Relaxed structures: YOBr on SnS

In the stack, the two sheets are strained by up to about 3% to share a cell.

The stack (Br22O22S18Sn18Y22), relaxed in r2SCAN+rVV10:
102
Lattice="11.9869 0 0 3.7929 13.1641 0 0 0 26.0499" pbc="T T F"
Sn 1.979 1.964 7.022
Sn 5.977 1.962 7.012
Sn 9.969 1.962 7.021
Sn 5.914 6.349 7.022
Sn 1.911 6.356 7.032
Sn 9.901 6.356 7.026
Sn 5.848 10.744 7.02
Sn 9.834 10.747 7.016
Sn 13.833 10.751 7.023
S 3.977 0.232 7.425
S 7.975 0.224 7.42
S 11.972 0.227 7.402
S 3.911 4.617 7.405
S 7.906 4.614 7.415
S 11.9 4.613 7.384
S 3.845 9.002 7.369
S 7.836 9.002 7.408
S 11.835 9.004 7.369
S 5.942 2.415 9.539
S 1.938 2.416 9.558
S 9.928 2.418 9.552
S 5.883 6.789 9.559
S 9.875 6.81 9.563
S 13.865 6.805 9.574
S 5.815 11.197 9.561
S 9.809 11.199 9.552
S 13.802 11.203 9.568
Sn 3.941 4.149 9.932
Sn 7.926 4.161 9.946
Sn 11.922 4.171 9.917
Sn 7.873 8.545 9.941
Sn 3.891 8.55 9.9
Sn 11.869 8.578 9.905
Sn 3.819 12.95 9.935
Sn 7.813 12.93 9.956
Sn 11.803 12.945 9.954
Br 2.107 0.773 13.441
Br 5.73 1.971 13.431
Br 9.363 3.157 13.442
Br 8.201 6.752 13.435
Br 7.044 10.353 13.441
Br 10.665 11.522 13.439
Br 12.992 4.355 13.469
Br 4.599 5.586 13.457
Br 11.812 7.917 13.477
Br 3.42 9.159 13.485
Br 14.267 12.729 13.452
Y 8.109 0.768 15.108
Y 11.726 1.964 15.112
Y 3.352 3.161 15.113
Y 6.965 4.36 15.109
Y 10.579 5.555 15.115
Y 2.209 6.75 15.121
Y 5.821 7.948 15.115
Y 9.432 9.146 15.112
Y 13.048 10.344 15.118
Y 4.676 11.54 15.115
Y 8.287 12.736 15.106
O 6.302 0.17 16.247
O 9.916 1.366 16.249
O 5.16 3.76 16.249
O 0.309 0.17 16.265
O 3.925 1.365 16.261
O 1.545 2.562 16.255
O 7.537 2.563 16.26
O 11.152 3.759 16.263
O 2.782 4.955 16.27
O 8.771 4.956 16.251
O 6.395 6.154 16.265
O 12.386 6.152 16.257
O 10.004 7.349 16.266
O 4.015 7.351 16.259
O 7.628 8.548 16.252
O 13.62 8.547 16.27
O 5.249 9.744 16.268
O 11.239 9.743 16.253
O 8.86 10.942 16.261
O 14.854 10.943 16.258
O 6.483 12.138 16.252
O 12.473 12.138 16.265
Y 2.118 0.768 17.405
Y 5.731 1.964 17.402
Y 9.344 3.16 17.402
Y 12.959 4.357 17.407
Y 4.588 5.554 17.407
Y 8.2 6.751 17.407
Y 11.813 7.948 17.406
Y 3.441 9.147 17.408
Y 7.055 10.343 17.405
Y 10.667 11.54 17.403
Y 14.281 12.737 17.406
Br 8.11 0.769 19.069
Br 11.723 1.965 19.07
Br 3.354 3.161 19.07
Br 6.966 4.358 19.07
Br 10.58 5.555 19.07
Br 2.206 6.751 19.071
Br 5.821 7.951 19.072
Br 9.434 9.146 19.07
Br 13.048 10.343 19.071
Br 4.676 11.54 19.07
Br 8.291 12.735 19.07
